Relaxed structures: Pa-3 SrN2O6(100) on Fd-3m Ge(100)

1 cell of SrN2O6(100) on 4 of Ge(100), with [010] along [011]; the film is strained by +4.1% and +4.1% in the plane and −0.1% along its normal. The learned potential PET-MAD placed the film on the substrate, for up to three pairs of terminations. DFT then relaxed up to 6 Å on each side of the interface, with the rest of the substrate held and the rest of the film rigid, and the same atoms of each slab alone.

The interface (64 Ge, 8 H, 20 N, 60 O and 10 Sr atoms), relaxed in r2SCAN+rVV10:
162
Lattice="8.0016 0 0 0 8.0016 0 0 0 56" pbc="T T F"
H 1.194 2.016 6.901
H 2.812 2.007 6.906
H 5.195 2.016 6.901
H 6.813 2.007 6.906
H 1.194 6.016 6.901
H 2.812 6.008 6.906
H 5.195 6.016 6.901
H 6.813 6.008 6.906
Ge 0.005 2.009 7.845
Ge 4.006 2.009 7.845
Ge 0.005 6.01 7.845
Ge 4.006 6.01 7.845
Ge 0.003 0.008 9.222
Ge 4.004 0.008 9.222
Ge 0.003 4.009 9.222
Ge 4.004 4.009 9.222
Ge 2.004 0.005 10.632
Ge 6.004 0.005 10.632
Ge 2.004 4.005 10.632
Ge 6.004 4.005 10.632
Ge 2.001 2.005 12.053
Ge 6.002 2.005 12.053
Ge 2.001 6.005 12.053
Ge 6.002 6.005 12.053
Ge 0 2 13.469
Ge 4.001 2 13.469
Ge 0 6.001 13.469
Ge 4.001 6.001 13.469
Ge 0 0 14.884
Ge 4.001 0 14.884
Ge 0 4.001 14.884
Ge 4.001 4.001 14.884
Ge 2 0 16.298
Ge 6.001 0 16.298
Ge 2 4.001 16.298
Ge 6.001 4.001 16.298
Ge 2 2 17.713
Ge 6.001 2 17.713
Ge 2 6.001 17.713
Ge 6.001 6.001 17.713
Ge 0 2 19.127
Ge 4.001 2 19.127
Ge 0 6.001 19.127
Ge 4.001 6.001 19.127
Ge 0 0 20.542
Ge 4.001 0 20.542
Ge 0 4.001 20.542
Ge 4.001 4.001 20.542
Ge 2 0 21.956
Ge 6.001 0 21.956
Ge 2 4.001 21.956
Ge 6.001 4.001 21.956
Ge 2 2 23.371
Ge 6.001 2 23.371
Ge 2 6.001 23.371
Ge 6.001 6.001 23.371
Ge 4.002 1.997 24.733
Ge 4 6 24.732
Ge 0.011 1.99 24.863
Ge 7.987 5.994 24.863
Ge 4.027 4 26.108
Ge 3.968 7.998 26.111
Ge 0.006 3.994 26.338
Ge 7.991 7.994 26.342
Ge 5.875 0.138 27.648
Ge 2.119 4.141 27.639
Ge 5.913 3.874 27.696
Ge 2.081 7.873 27.696
Ge 2.834 2.014 28.655
Ge 5.145 6.012 28.656
Ge 5.323 2.001 29.246
Ge 2.659 5.998 29.247
O 0.292 0.877 30.397
O 1.859 2.412 30.548
O 7.67 4.88 30.474
O 6.096 6.41 30.585
N 0.758 1.87 30.945
N 7.207 5.893 30.985
O 0.185 2.421 31.913
O 7.795 6.488 31.917
Sr 6.038 0.695 32.134
Sr 1.923 4.695 32.131
O 4.047 2.981 32.166
O 3.884 7.066 32.199
N 4.7 3.51 33.086
N 3.266 7.529 33.178
O 5.77 2.995 33.492
O 4.281 4.57 33.616
O 2.216 6.976 33.589
O 3.696 0.556 33.76
O 0.2 4.544 34.123
O 7.712 0.51 34.167
O 1.72 3.001 34.27
O 6.202 6.954 34.289
N 0.641 3.502 34.675
N 7.279 7.457 34.701
O 0.015 2.981 35.612
O 7.922 6.916 35.619
Sr 1.925 0.74 35.73
Sr 5.935 4.725 35.727
O 4.284 2.554 35.839
O 3.816 6.258 35.844
N 4.664 1.977 36.901
N 3.162 5.977 36.878
O 2.326 6.787 37.344
O 3.969 1.095 37.446
O 5.733 2.328 37.43
O 3.327 4.858 37.441
O 7.973 1.101 37.839
O 1.725 2.35 37.85
O 7.309 4.863 37.859
O 6.331 6.785 37.957
N 0.663 1.986 38.382
N 7.165 5.987 38.421
O 0.282 2.557 39.446
O 7.824 6.258 39.455
Sr 5.934 0.74 39.562
Sr 1.942 4.733 39.568
O 4.066 3.204 39.676
O 3.566 6.919 39.671
N 4.718 3.487 40.714
N 3.183 7.49 40.73
O 5.556 2.686 41.19
O 3.886 0.376 41.26
O 4.551 4.607 41.273
O 2.117 7.152 41.284
O 7.894 0.366 41.693
O 0.547 4.605 41.69
O 6.121 7.117 41.663
O 1.558 2.69 41.784
N 7.18 7.471 42.208
N 0.718 3.491 42.254
O 0.069 3.216 43.295
O 7.587 6.902 43.255
Sr 1.925 0.74 43.407
Sr 5.935 4.725 43.404
O 4.284 2.554 43.516
O 3.816 6.258 43.52
N 4.759 1.955 44.493
N 3.189 5.827 44.501
O 4.247 0.88 44.896
O 2.152 6.4 44.891
O 5.757 2.423 45.089
O 3.593 4.796 45.082
O 0.198 0.841 45.497
O 1.609 2.483 45.516
O 7.646 4.87 45.611
O 6.144 6.417 45.606
N 0.656 1.869 46.053
N 7.134 5.882 46.146
Sr 5.757 0.608 47.077
O 0.165 2.277 47.122
Sr 1.968 4.677 47.083
O 7.627 6.357 47.192
O 3.813 6.715 47.246
O 3.797 2.522 47.304
N 4.382 3.094 48.281
N 3.413 7.097 48.399
O 5.487 2.676 48.653
O 3.83 4.07 48.813
O 2.358 6.626 48.847
O 4.093 7.929 49.012

The strained slab of Pa-3 SrN2O6(100) alone (20 N, 60 O and 10 Sr atoms), relaxed in r2SCAN+rVV10:
90
Lattice="8.0016 0 0 0 8.0016 0 0 0 32" pbc="T T F"
O 7.854 1.391 6.668
O 1.517 2.786 6.821
O 7.973 5.316 6.77
O 6.339 6.747 6.95
N 0.464 2.298 7.257
N 7.43 6.287 7.324
O 0.016 6.822 8.323
O 7.987 2.745 8.354
O 4.163 3.061 8.427
Sr 6.082 0.799 8.537
Sr 1.853 4.773 8.52
O 3.774 7.134 8.482
N 4.702 3.575 9.43
N 3.251 7.581 9.523
O 5.725 3.064 9.939
O 4.213 4.61 9.948
O 2.251 7.015 10.026
O 3.722 0.601 10.086
O 7.679 0.588 10.607
O 1.715 3.053 10.642
O 0.216 4.62 10.557
O 6.213 6.993 10.642
N 0.654 3.562 11.077
N 7.261 7.511 11.097
O 0.032 3.026 12.011
O 7.896 6.96 12.012
Sr 1.923 0.777 12.112
Sr 5.933 4.762 12.108
O 4.282 2.591 12.22
O 3.813 6.294 12.225
N 4.661 2.014 13.283
N 3.159 6.014 13.259
O 2.324 6.824 13.726
O 3.967 1.132 13.827
O 5.73 2.365 13.812
O 3.325 4.895 13.822
O 7.971 1.138 14.22
O 1.723 2.387 14.232
O 7.306 4.9 14.241
O 6.328 6.822 14.339
N 0.661 2.023 14.764
N 7.163 6.024 14.803
O 0.28 2.594 15.827
O 7.822 6.295 15.837
Sr 5.932 0.777 15.944
Sr 1.939 4.77 15.949
O 4.063 3.241 16.058
O 3.563 6.956 16.052
N 4.715 3.524 17.096
N 3.181 7.527 17.112
O 3.884 0.412 17.642
O 5.553 2.723 17.571
O 4.549 4.644 17.655
O 2.115 7.189 17.666
O 6.119 7.153 18.044
O 7.891 0.403 18.075
O 0.544 4.642 18.071
O 1.555 2.727 18.166
N 0.715 3.527 18.636
N 7.178 7.508 18.59
O 7.584 6.939 19.636
O 0.066 3.252 19.677
Sr 1.923 0.777 19.789
Sr 5.933 4.762 19.785
O 4.282 2.591 19.897
O 3.813 6.294 19.902
N 4.757 1.992 20.874
N 3.186 5.864 20.882
O 4.245 0.917 21.277
O 2.149 6.437 21.272
O 5.754 2.46 21.471
O 3.59 4.833 21.463
O 0.195 0.878 21.878
O 1.606 2.52 21.897
O 7.643 4.907 21.993
O 6.142 6.454 21.987
N 0.653 1.905 22.434
N 7.132 5.919 22.527
Sr 5.754 0.644 23.458
O 0.163 2.313 23.504
Sr 1.966 4.713 23.465
O 7.624 6.394 23.574
O 3.811 6.752 23.628
O 3.795 2.559 23.686
N 4.379 3.131 24.663
N 3.41 7.134 24.781
O 5.484 2.713 25.035
O 3.827 4.107 25.195
O 2.356 6.663 25.228
O 4.09 7.965 25.394
